Relaxed crystal structures

Cr2Co3Ge2 (R3m), relaxed in r2SCAN:
{"group": "R3m", "cell": {"a": 3.961, "c": 19.441}, "sites": [["Ge", "3a", 0, 0, 0], ["Ge", "3a", 0, 0, 0.5077], ["Co", "3a", 0, 0, 0.1243], ["Co", "3a", 0, 0, 0.6359], ["Co", "3a", 0, 0, 0.377], ["Cr", "3a", 0, 0, 0.2472], ["Cr", "3a", 0, 0, 0.7642]]}
